Relaxed structures: amorphous SiO2/HfO2 with an oxide layer of 50% Ga and 50% Ge

Each slab has the added oxide between SiO2 below and HfO2 above. Learned potentials melted, quenched and relaxed it. DFT then relaxed only its middle, for up to 12 steps.

A slab (Ga4Ge4Hf24O110Si24), relaxed in r2SCAN:
166
Lattice="10.5 0 0 0 10.5 0 0 0 29" pbc="T T F"
O 3.919 6.022 5.341
O 6.755 5.609 5.351
O 9.316 6.219 5.358
O 10.026 8.776 5.357
O 8.464 3.611 5.525
O 1.366 6.71 5.524
O 8.96 0.891 5.74
Si 8.218 5.173 5.924
Si 10.4 7.28 5.925
O 2.693 2.35 6.038
Si 5.292 5.45 6.024
O 5.055 3.831 6.092
O 0.951 0.298 6.205
Si 9.948 10.167 6.207
Si 8.991 2.382 6.444
Si 2.692 6.386 6.375
O 4.995 1.237 6.732
Si 4.161 2.634 6.71
O 0.071 2.704 6.717
Si 1.38 1.749 6.803
O 3.12 7.67 7.269
O 5.299 9.043 7.343
O 5.401 6.365 7.391
O 2.547 5.173 7.468
O 8.339 5.241 7.543
O 10.437 7.407 7.556
O 9.418 9.768 7.706
O 8.08 2.36 7.798
Si 5.199 0.071 7.858
Si 4.609 7.704 7.926
O 3.86 3.095 8.232
O 1.715 1.569 8.367
O 6.625 0.3 8.566
Si 9.597 8.398 8.556
O 3.906 0.121 8.837
Si 3.162 4.442 8.796
O 8.208 7.57 8.825
Si 8.342 5.941 8.984
Si 7.517 1.539 9.105
Si 2.461 0.475 9.375
O 4.923 7.802 9.488
O 4.203 5.374 9.65
O 9.712 5.514 9.71
O 7.111 5.36 9.838
O 1.887 9.492 9.852
O 8.724 1.005 10.044
O 2.062 4.234 10.015
O 9.878 9.133 9.979
O 6.549 2.434 10.092
O 2.773 1.371 10.635
Si 4.452 6.696 10.576
Si 9.465 10.381 10.936
O 0.566 7.231 10.954
Si 1.784 8.309 11.02
O 3.143 7.475 11.118
Si 10.017 6.017 11.218
Si 7.014 5.555 11.439
O 0.283 0.601 11.638
Si 6.151 2.64 11.655
Si 1.899 4.445 11.65
O 5.675 6.475 11.653
O 8.495 6.162 11.893
O 4.555 2.59 12.048
O 0.386 4.935 12.015
Si 3.075 1.949 12.068
O 6.724 4.105 12.139
O 8.642 9.759 12.162
O 1.951 3.024 12.41
O 3.087 5.281 12.363
O 1.553 9.002 12.461
O 6.741 1.442 12.551
Si 1.256 0.03 12.814
O 2.682 0.748 13.099
Ga 9.065 9.601 13.88
O 0.345 0.011 14.209
Ga 6.297 0.984 14.197
Ga 3.279 5.54 14.166
O 9.08 7.866 14.336
O 2.597 7.204 14.601
O 7.748 10.465 14.81
O 4.977 5.339 14.967
O 4.978 0.281 15.254
O 7.102 2.463 15.263
O 2.238 4.551 15.279
Hf 6.365 4.309 15.738
O 8.019 5.49 15.748
Ge 8.927 6.974 15.762
O 2.087 1.572 15.885
Ge 0.97 0.238 15.998
O 4.688 2.808 16.147
Ge 1.772 7.374 16.073
O 0.132 6.476 16.248
O 9.818 2.293 16.299
Ga 2.864 3.255 16.265
Hf 8.219 1.157 16.367
O 1.592 9.116 16.407
O 9.722 10.152 16.404
Ge 4.814 1.145 16.758
O 8.581 7.649 17.402
O 2.718 6.934 17.536
O 6.438 0.843 17.55
O 6.129 4.569 17.734
O 5.676 7.438 17.784
O 0.91 0.593 17.988
O 3.374 4.067 18.038
O 0.791 4.289 17.971
O 3.744 1.058 18.14
Hf 10.327 2.501 18.148
Hf 4.494 5.899 18.169
Hf 9.916 5.857 18.294
Hf 9.967 9.436 18.319
O 8.809 1.116 18.491
O 8.849 3.868 18.53
O 0.376 7.675 18.461
Hf 6.979 7.719 19.18
O 3.219 9.219 19.402
O 8.311 9.323 19.364
Hf 2.386 0.458 19.467
Hf 7.079 0.555 19.498
Hf 2.092 4.322 19.534
Hf 7.156 4.327 19.466
O 8.286 6.12 19.479
Hf 2.082 7.681 19.527
O 1.254 2.42 19.849
O 3.231 6.014 19.79
O 6.423 2.458 19.934
O 0.667 5.798 19.942
O 5.821 5.921 19.884
O 5.951 9.454 19.917
O 0.769 9.571 19.957
O 4.271 0.689 21.542
O 9.521 0.694 21.54
O 4.275 4.189 21.543
O 9.524 4.195 21.541
O 4.277 7.695 21.545
O 9.528 7.687 21.543
O 1.546 0.688 21.736
O 6.796 0.69 21.739
O 1.55 4.189 21.738
O 6.8 4.19 21.737
O 1.555 7.689 21.736
O 6.802 7.688 21.738
Hf 0.432 2.439 22.023
Hf 5.681 2.44 22.026
Hf 0.434 5.94 22.027
Hf 5.685 5.939 22.027
Hf 0.435 9.437 22.023
Hf 5.683 9.438 22.027
Hf 3.017 0.688 23.125
Hf 8.266 0.69 23.124
Hf 3.017 4.187 23.126
Hf 8.269 4.19 23.126
Hf 3.021 7.688 23.128
Hf 8.271 7.688 23.127
O 4.309 2.439 23.495
O 9.559 2.442 23.492
O 4.312 5.937 23.496
O 9.563 5.939 23.498
O 4.312 9.44 23.5
O 9.561 9.441 23.491
O 1.868 2.437 23.552
O 7.119 2.441 23.553
O 1.871 5.939 23.556
O 7.122 5.939 23.555
O 1.87 9.437 23.552
O 7.121 9.438 23.553

A slab (Ga4Ge4Hf24O110Si24), relaxed in r2SCAN:
166
Lattice="10.5 0 0 0 10.5 0 0 0 29" pbc="T T F"
O 10.09 9.16 5.309
O 9.346 1.275 5.393
O 10.116 6.56 5.378
O 9.196 4.045 5.524
O 2.081 8.043 5.618
Si 0.441 7.893 5.89
O 7.469 5.895 6.059
Si 9.2 10.285 6.085
Si 9.087 5.543 6.17
O 4.703 9.292 6.209
O 7.614 9.796 6.181
Si 9.341 2.633 6.314
O 5.853 1.203 6.375
O 4.55 5.86 6.365
Si 3.198 8.731 6.69
Si 6.062 10.117 6.72
O 5.995 3.833 6.836
Si 6.083 5.442 6.832
O 0.166 2.857 7.216
Si 6.465 2.39 7.318
O 8.076 2.392 7.293
O 2.293 9.936 7.285
O 0.282 7.858 7.532
O 10.027 10.475 7.49
O 1.754 5.787 7.633
Si 3.392 6.002 7.567
O 9.614 5.577 7.746
O 3.493 7.612 7.843
Si 1.002 10.329 8.184
O 6.267 6.156 8.275
Si 0.398 6.431 8.342
O 6.15 9.936 8.337
O 3.85 4.76 8.536
O 1.461 1.271 8.766
O 6.029 2.026 8.836
Si 0.568 2.601 8.758
O 1.472 3.789 9.436
Si 6.218 0.537 9.508
O 0.754 9.447 9.524
O 9.671 2.435 9.589
Si 3.068 3.977 9.754
Si 6.736 6.083 9.804
O 3.715 2.53 9.886
O 0.377 6.858 9.899
O 7.752 0.45 10.109
O 7.421 4.665 10.217
O 4.846 0.246 10.343
O 7.74 7.174 10.402
O 5.346 6.22 10.598
Si 0.336 8.359 10.633
Si 8.867 1.517 10.671
Si 3.861 1.367 10.987
O 3.361 4.701 11.202
O 9.411 8.655 11.376
O 10.093 0.846 11.505
O 2.367 0.978 11.46
O 7.847 2.465 11.527
Si 7.545 4.031 11.696
O 1.526 8.424 11.739
Si 4.668 5.44 11.815
Si 7.897 8.102 11.752
O 6.444 8.87 11.853
O 4.832 1.829 12.192
Si 0.973 1.185 12.329
O 5.905 4.258 12.29
O 8.59 4.587 12.755
O 0.886 2.69 12.88
Ga 5.077 8.224 12.907
O 4.433 6.513 12.951
Si 1.965 9.058 13.165
O 8.007 7.567 13.305
O 3.581 9.304 13.287
O 1.174 10.48 13.444
Ge 5.313 2.829 13.475
Hf 10.007 3.729 13.924
O 9.143 1.823 14.052
O 4.077 3.916 14.165
O 0.417 5.536 14.256
O 1.465 8.01 14.284
O 6.689 2.72 14.512
O 4.433 1.435 14.725
O 5.546 8.372 14.741
O 7.072 10.293 14.85
Ge 7.803 1.386 15.004
Si 0.577 6.901 15.033
Hf 7.6 8.278 15.123
Ge 3.542 2.817 15.401
O 1.899 2.327 15.505
O 9.637 7.624 15.539
Hf 4.654 10.038 15.488
O 9.647 3.715 15.878
O 2.667 10.023 15.898
Ge 1.473 0.749 16.216
O 10.292 0.904 16.425
O 7.004 6.964 16.495
O 1.234 6.788 16.555
O 7.786 1.546 16.791
O 4.138 3.249 17.005
O 5.294 0.529 17.112
O 8.287 9.118 17.347
Hf 9.564 2.643 17.443
O 4.49 8.697 17.39
Hf 9.819 7.868 17.582
Ga 5.681 7.231 17.674
O 0.895 9.093 17.655
O 7.715 3.698 17.81
Hf 2.581 7.783 17.791
Hf 6.05 2.369 17.912
O 1.049 3.499 17.891
O 1.936 1.036 18
O 4.047 6.245 17.986
Ga 2.786 2.722 18.313
O 9.504 6.14 18.549
O 9.646 1.017 19.042
Hf 8.008 10.214 19.045
Hf 4.66 10.29 19.006
O 4.184 1.728 19.052
O 1.659 6.78 19.139
Hf 0.802 5.012 19.164
Hf 7.862 5.08 19.164
O 6.29 6.338 19.195
Hf 0.786 10.365 19.193
O 6.623 1.127 19.282
Ga 4.597 5.169 19.389
O 5.954 3.83 19.548
O 2.809 9.276 19.477
O 9.621 3.857 19.645
O 2.824 4.124 19.605
O 9.697 8.954 19.598
O 6.259 9.11 19.573
O 0.951 5.02 21.267
O 4.466 5.016 21.269
O 7.955 5.022 21.27
O 0.956 10.272 21.27
O 4.467 10.267 21.274
O 7.967 10.271 21.272
O 0.956 2.496 21.46
O 4.459 2.49 21.458
O 7.956 2.495 21.462
O 0.961 7.746 21.456
O 4.464 7.743 21.462
O 7.962 7.744 21.467
Hf 2.708 3.61 21.748
Hf 6.208 3.613 21.753
Hf 9.705 3.614 21.751
Hf 2.712 8.862 21.753
Hf 6.215 8.862 21.756
Hf 9.712 8.866 21.754
Hf 0.958 6.279 22.847
Hf 0.957 1.029 22.852
Hf 4.46 1.029 22.853
Hf 7.959 1.028 22.853
Hf 4.461 6.276 22.85
Hf 7.961 6.276 22.854
O 2.708 4.987 23.212
O 6.21 4.987 23.226
O 9.706 4.988 23.222
O 2.709 10.237 23.221
O 6.216 10.238 23.225
O 9.712 10.238 23.227
O 2.708 2.178 23.278
O 6.205 2.18 23.282
O 9.707 2.18 23.28
O 2.709 7.426 23.278
O 6.209 7.428 23.284
O 9.715 7.429 23.28

A slab (Ga4Ge4Hf24O110Si24), relaxed in r2SCAN:
166
Lattice="10.5 0 0 0 10.5 0 0 0 29" pbc="T T F"
O 8.869 8.301 5.349
O 10.175 5.834 5.471
O 0.759 0.532 5.607
O 6.502 7.397 5.597
O 6.655 10.052 5.599
O 6.299 2.237 5.736
O 0.396 3.266 5.652
O 8.28 4 5.751
O 0.887 8.255 5.911
Si 10.03 7.358 6.037
Si 7.415 8.677 5.994
Si 9.808 4.388 6.145
O 5.803 4.938 6.149
Si 6.811 3.659 6.342
Si 0.844 1.93 6.457
Si 6.358 0.833 6.581
Si 0.954 9.727 6.593
Si 6.037 6.415 6.792
O 2.39 1.992 7.02
O 4.859 0.7 7.297
O 2.43 9.941 7.261
O 4.779 7.23 7.434
O 7.738 0.859 7.479
O 9.678 7.114 7.6
O 7.6 8.695 7.636
O 10.159 9.803 7.615
Si 3.263 0.778 7.731
O 10.222 1.77 7.657
O 9.866 4.404 7.76
O 6.827 3.411 7.939
O 7.197 6.24 7.95
Si 9.21 0.554 8.126
Si 8.287 7.394 8.369
O 2.878 5.903 8.501
O 4.265 3.652 8.758
Si 3.914 7.117 8.777
Si 10.482 3.551 8.947
O 1.556 3.622 8.97
Si 5.84 3.244 9.23
O 3.097 0.971 9.332
Si 2.958 4.473 9.303
O 3.131 8.425 9.373
O 8.947 0.852 9.634
O 6.302 1.732 9.811
O 8.546 7.786 9.902
O 4.833 6.701 10.017
O 9.644 3.553 10.259
O 6.256 4.307 10.329
Si 7.58 1.01 10.563
Si 2.613 0.99 10.873
O 2.989 4.604 10.885
Si 3.327 8.613 10.996
O 7.413 9.965 11.009
O 1.038 1.318 11.182
Si 8.589 8.819 11.188
O 10.063 9.547 11.243
O 2.219 9.855 11.306
Ga 4.084 5.912 11.513
O 4.678 9.213 11.521
O 8.226 1.91 11.725
O 3.655 1.674 11.825
Si 9.02 3.312 11.805
O 2.805 7.305 11.867
Si 6.389 4.353 11.969
Si 0.672 10.407 12.028
O 7.995 4.496 12.167
O 5.871 2.913 12.451
O 5.497 5.551 12.508
O 8.441 8.006 12.536
O 10.176 3.261 12.874
Si 4.7 1.998 13.09
Ga 4.927 9.423 13.361
O 5.316 0.641 13.621
O 0.805 10.411 13.58
Ga 2.497 7.298 13.801
O 6.129 8.247 13.949
Ge 7.815 8.461 14.136
O 3.26 8.958 14.077
O 3.996 2.861 14.226
O 0.116 5.421 14.258
O 3.218 5.775 14.265
Si 10.339 3.831 14.401
O 0.87 7.82 14.498
O 8.311 10.071 14.592
O 6.178 4.935 14.929
O 1.154 3.125 14.955
O 8.57 7.199 15.129
O 9.032 3.671 15.336
Hf 4.203 4.481 15.291
Ge 10.248 6.733 15.33
Hf 1.774 9.622 15.426
Ga 9.089 0.156 16.11
O 2.457 0.773 16.115
Ge 6.58 5.89 16.301
O 6.432 7.602 16.5
O 10.458 9.443 16.55
O 9.994 1.633 16.72
Hf 1.63 2.42 16.714
O 2.527 8.336 16.726
O 3.156 3.753 16.909
O 5.073 5.303 17.123
O 10.383 6.601 17.079
Hf 9.032 3.378 17.311
O 7.814 5.184 17.392
O 8.016 10.119 17.595
O 0.453 3.967 17.703
O 4.497 9.896 17.724
Hf 6.203 8.867 18.007
O 7.541 2.344 18.075
Hf 9.809 8.62 18.291
Hf 3.115 8.145 18.552
Hf 4.168 4.453 18.702
O 2.805 6.09 18.665
O 1.964 1.578 18.758
Hf 0.837 5.688 18.828
O 8.021 7.746 18.798
O 4.569 2.537 18.872
O 5.076 7.633 18.97
O 0.881 7.747 19.078
Hf 4.115 0.692 19.194
Hf 8.032 0.903 19.283
Hf 7.63 5.89 19.331
O 9.712 2.341 19.521
O 5.967 4.844 19.741
O 9.437 5.102 19.675
O 9.503 9.989 19.735
O 6.152 10.397 19.661
Ge 0.921 2.454 19.836
O 2.052 4.025 19.769
O 2.74 9.744 19.769
O 0.725 0.811 21.399
O 4.228 0.806 21.398
O 7.733 0.81 21.403
O 0.728 6.062 21.411
O 4.23 6.057 21.408
O 7.736 6.059 21.407
O 0.732 3.534 21.607
O 4.228 3.53 21.597
O 7.733 3.533 21.602
O 0.732 8.781 21.599
O 4.233 8.779 21.593
O 7.736 8.782 21.597
Hf 2.481 4.648 21.895
Hf 5.98 4.647 21.888
Hf 9.482 4.651 21.895
Hf 2.483 9.896 21.879
Hf 5.984 9.897 21.882
Hf 9.483 9.901 21.885
Hf 0.73 2.059 22.989
Hf 4.229 2.059 22.984
Hf 7.731 2.061 22.989
Hf 0.733 7.315 22.994
Hf 4.234 7.313 22.989
Hf 7.735 7.313 22.989
O 2.478 0.766 23.35
O 5.98 0.766 23.355
O 9.48 0.768 23.36
O 2.482 3.207 23.422
O 5.977 3.208 23.412
O 9.48 3.21 23.421
O 2.483 6.02 23.365
O 5.986 6.017 23.36
O 9.482 6.021 23.369
O 2.486 8.462 23.412
O 5.984 8.46 23.41
O 9.484 8.464 23.417

A slab (Ga4Ge4Hf24O110Si24), relaxed in r2SCAN:
166
Lattice="10.5 0 0 0 10.5 0 0 0 29" pbc="T T F"
O 4.819 0.511 5.36
O 2.461 5.691 5.523
O 5.513 8.206 5.511
O 1.726 8.403 5.627
O 7.354 10.024 5.627
O 10.147 10.12 5.6
O 2.208 0.648 5.688
O 3.628 3.132 5.714
O 5.112 5.533 5.7
O 7.657 6.452 5.665
O 10.402 6.494 5.894
Si 3.611 1.467 6.036
Si 5.764 9.775 5.955
Si 3.704 4.766 6.126
Si 6.106 6.777 6.103
Si 1.202 9.896 6.106
Si 1.471 6.856 6.161
Si 8.765 9.824 6.444
Si 8.962 6.721 6.635
O 8.879 8.307 7.04
O 8.666 0.412 7.634
O 3.866 1.414 7.637
O 5.441 9.821 7.562
O 3.632 4.993 7.747
O 6.324 6.992 7.709
O 1.096 9.805 7.71
O 8.414 3.063 7.782
O 1.766 6.825 7.77
O 8.94 5.704 7.915
Si 7.987 1.631 8.431
Si 5.03 0.634 8.453
O 6.371 1.542 8.504
Si 3.048 6.274 8.591
Si 8.961 4.293 8.712
O 4.09 7.516 8.79
O 0.04 3.918 9.072
Si 5.57 6.914 9.104
Si 0.936 10.212 9.302
O 0.99 1.361 9.381
O 5.442 5.407 9.728
O 4.575 0.343 9.9
O 8.505 1.566 9.996
Si 0.827 2.855 10.042
O 2.38 5.981 9.992
O 6.384 7.838 10.096
O 2.213 9.584 10.11
O 10.077 9.607 10.076
O 8.263 4.468 10.182
O 2.168 3.544 10.628
Si 3.528 10.135 10.884
O 4.857 3.063 10.98
Si 5.206 4.637 11.145
Si 2.414 5.039 11.276
O 7.465 9.663 11.282
O 10.445 2.666 11.387
Si 9.086 9.469 11.396
Si 9.072 1.866 11.48
Si 6.145 8.657 11.465
O 4.558 9.1 11.583
O 3.036 0.829 11.836
Si 8.05 4.506 11.804
O 3.913 5.243 11.897
O 6.506 4.867 12.084
O 9.438 0.416 12.229
Ge 4.106 2.122 12.302
O 8.121 2.895 12.34
O 1.377 5.574 12.348
O 9.406 8.185 12.328
O 9.012 5.529 12.59
O 6.32 7.65 12.681
O 5.546 1.476 13.003
O 3.012 2.954 13.398
Si 9.29 6.933 13.446
O 1.354 10.01 13.717
Ga 1.782 6.363 13.906
Ga 10.22 0.284 14.17
O 0.14 6.958 14.384
Hf 6.649 2.12 14.474
Ga 6.436 7.4 14.459
O 8.111 0.706 14.57
O 8.194 7.095 14.598
O 0.007 1.955 14.718
O 2.615 7.92 14.746
Ge 3.405 3.669 14.948
O 2.965 5.386 14.861
Si 2.371 9.564 14.885
O 5.165 3.517 14.983
O 3.825 10.294 14.972
O 7.725 3.627 15.291
O 5.363 6.338 15.345
O 9.636 9.348 15.322
O 6.399 9.041 15.442
Ge 7.972 9.863 15.721
O 5.993 1.018 16.009
Hf 9.605 3.075 15.983
O 0.195 4.625 16.04
Ga 3.69 6.801 16.147
O 1.657 9.782 16.342
Ge 4.966 9.924 16.286
O 2.721 3.184 16.446
Hf 0.387 7.835 16.54
Hf 6.077 4.725 16.613
O 4.107 8.492 17.011
O 1.971 6.531 17.141
O 7.848 10.118 17.434
O 8.43 2.313 17.542
O 4.371 5.528 17.459
O 7.43 5.669 17.541
O 0.523 2.433 17.647
Hf 1.5 4.425 17.585
O 9.79 6.881 17.625
O 5.789 3.201 17.845
O 5.057 0.039 18.014
Hf 6.588 1.488 18.029
Hf 1.112 0.49 18.054
O 0.014 9.236 18.068
O 10.291 4.543 18.851
Hf 8.683 5.941 19.015
Hf 3.664 6.204 19.217
Hf 4.009 9.201 19.225
Hf 8.865 9.632 19.184
O 2.52 0.321 19.341
Hf 9.432 2.759 19.264
O 10.176 0.789 19.435
O 2.459 4.562 19.428
O 5.09 7.628 19.489
O 2.517 7.819 19.56
O 8.071 7.83 19.627
O 7.562 0.771 19.666
O 7.925 4.113 19.703
O 3.737 2.505 21.27
O 8.989 2.506 21.288
O 3.732 6.004 21.27
O 8.985 6.009 21.287
O 3.738 9.518 21.271
O 8.993 9.515 21.288
O 1.207 2.506 21.474
O 6.463 2.508 21.48
O 1.204 6.005 21.471
O 6.459 6.01 21.474
O 1.21 9.507 21.476
O 6.464 9.511 21.479
Hf 2.324 0.758 21.756
Hf 7.579 0.759 21.773
Hf 2.321 4.256 21.754
Hf 7.575 4.258 21.77
Hf 2.319 7.756 21.753
Hf 7.574 7.759 21.771
Hf 4.984 2.507 22.861
Hf 10.241 2.503 22.871
Hf 4.983 6.007 22.858
Hf 10.238 6.004 22.87
Hf 4.987 9.511 22.859
Hf 10.243 9.506 22.871
O 3.693 0.762 23.232
O 8.947 0.758 23.25
O 3.69 4.259 23.227
O 8.943 4.257 23.244
O 3.69 7.76 23.222
O 8.944 7.758 23.244
O 0.89 0.755 23.291
O 6.133 0.758 23.293
O 0.886 4.255 23.289
O 6.129 4.26 23.288
O 0.886 7.752 23.286
O 6.129 7.758 23.29

A slab (Ga4Ge4Hf24O110Si24), relaxed in r2SCAN:
166
Lattice="10.5 0 0 0 10.5 0 0 0 29" pbc="T T F"
O 3.032 5.545 5.292
O 1.016 7.548 5.326
O 3.666 2.724 5.368
O 10.329 9.98 5.517
O 8.821 7.913 5.593
O 6.169 8.656 5.717
O 4.324 0.111 5.753
O 1.853 0.997 5.9
O 9.912 2.078 6.013
O 6.963 6.157 5.957
Si 2.386 6.914 5.974
O 3.54 8.05 5.954
Si 10.304 8.427 5.995
Si 3.625 4.202 6.058
Si 3.38 1.358 6.22
Si 0.332 0.782 6.335
Si 7.364 7.682 6.26
Si 4.714 9.126 6.298
O 7.902 3.769 6.445
O 5.187 4.408 6.425
O 10.488 4.592 6.737
Si 6.7 4.818 6.803
Si 9.413 3.357 6.88
O 2.556 3.998 7.281
O 1.871 6.428 7.457
O 10.494 8.426 7.625
Si 1.29 4.928 7.693
O 3.558 1.579 7.827
O 0.295 0.471 7.939
O 7.48 7.823 7.86
O 4.841 9.188 7.899
O 9.469 2.91 8.441
O 6.757 5.049 8.414
Si 10.331 9.633 8.714
O 4.723 3.605 9.041
Si 4.129 2.091 9.237
O 0.886 4.552 9.206
O 8.808 9.635 9.217
Si 7.75 8.413 9.308
Si 5.009 9.682 9.487
O 5.067 0.815 9.638
Si 10.218 3.498 9.73
Si 5.89 4.581 9.69
O 6.436 9.083 9.934
O 0.833 9.213 9.91
O 8.173 7.133 10.239
O 3.023 2.306 10.387
O 0.448 2.244 10.474
O 5.811 6.048 10.512
O 3.986 9.098 10.631
O 6.501 3.575 10.807
O 9.427 4.357 10.832
Si 1.772 2.512 11.351
Si 7.115 6.628 11.39
Si 0.63 8.537 11.374
O 0.592 6.933 11.502
Ga 0.11 5.274 11.836
O 9.683 9.11 11.828
O 1.563 4.064 12.077
Si 3.537 8.925 12.214
O 1.9 9.013 12.262
Si 6.394 4.041 12.37
O 7.393 5.381 12.42
O 7.232 7.926 12.406
O 2.001 1.745 12.745
O 4.927 4.639 12.745
Si 8.41 9.006 12.814
O 4.028 7.536 12.934
O 4.07 10.184 13.108
O 7.803 10.437 13.069
O 6.597 2.813 13.345
O 9.3 2.647 13.652
O 9.877 5.378 13.713
Ga 7.808 1.569 13.798
Ga 2.055 3.265 13.812
Hf 4.419 5.932 14.096
O 9.173 8.396 14.167
Ga 3.472 0.52 14.534
Si 9.636 3.87 14.6
O 2.953 4.705 14.716
Ge 9.883 6.913 14.69
O 0.652 3.6 15.132
O 1.07 7.023 15.113
O 2.797 2.046 15.18
O 5.942 5.794 15.37
O 7.305 1.053 15.519
O 8.599 4.234 15.748
O 6.381 8.635 15.819
O 3.647 7.276 15.917
O 8.795 6.842 16.09
O 3.931 10.117 16.053
Si 2.059 7.02 16.41
Hf 2.331 3.595 16.515
Ge 4.728 8.662 16.468
Ge 7.838 8.279 16.738
Hf 7.191 5.276 16.786
Ge 6.998 1.779 16.995
O 1.94 5.59 17.231
O 4.05 3.412 17.253
O 6.596 3.439 17.323
O 1.684 8.229 17.363
O 8.707 9.496 17.574
O 7.364 7.122 17.979
O 5.702 1.211 18.057
O 8.378 1.673 18.136
O 4.954 8.589 18.234
O 1.463 3.191 18.302
O 8.543 4.99 18.539
O 5.456 5.374 18.493
O 1.51 0.059 18.646
Hf 4.969 3.326 18.927
Hf 1.581 8.581 19.278
Hf 1.637 5.258 19.37
O 0.221 6.841 19.401
Hf 8.814 10.497 19.352
Hf 8.752 3.209 19.452
Hf 4.964 10.476 19.459
Hf 1.638 1.633 19.644
O 3.761 1.642 19.642
O 2.933 6.886 19.551
Hf 5.066 6.865 19.604
Hf 8.645 6.611 19.656
O 10.057 1.608 19.903
O 6.916 9.948 19.934
O 6.855 3.449 20.047
O 3.344 4.229 19.994
O 10.204 9.24 20.025
O 10.418 4.248 20.088
O 3.37 9.385 20.07
O 6.874 7.112 20.41
O 1.605 0.277 21.62
O 5.112 0.279 21.615
O 8.615 0.273 21.624
O 1.601 5.524 21.62
O 5.11 5.524 21.616
O 8.606 5.523 21.62
O 1.605 2.999 21.809
O 5.108 3.002 21.809
O 8.605 2.995 21.809
O 8.615 8.248 21.811
O 1.609 8.252 21.812
O 5.113 8.254 21.8
Hf 3.356 4.12 22.102
Hf 6.859 4.12 22.103
Hf 10.354 4.118 22.102
Hf 3.362 9.371 22.098
Hf 6.866 9.371 22.098
Hf 10.362 9.372 22.109
Hf 1.607 1.535 23.201
Hf 5.109 1.536 23.198
Hf 8.607 1.535 23.205
Hf 1.606 6.785 23.201
Hf 5.109 6.788 23.193
Hf 8.608 6.783 23.202
O 3.363 0.247 23.566
O 6.86 0.248 23.568
O 10.362 0.246 23.581
O 3.357 2.688 23.629
O 6.857 2.689 23.633
O 10.356 2.687 23.63
O 3.357 5.499 23.566
O 6.859 5.498 23.572
O 10.356 5.494 23.572
O 3.362 7.938 23.623
O 6.857 7.939 23.624
O 10.359 7.936 23.637
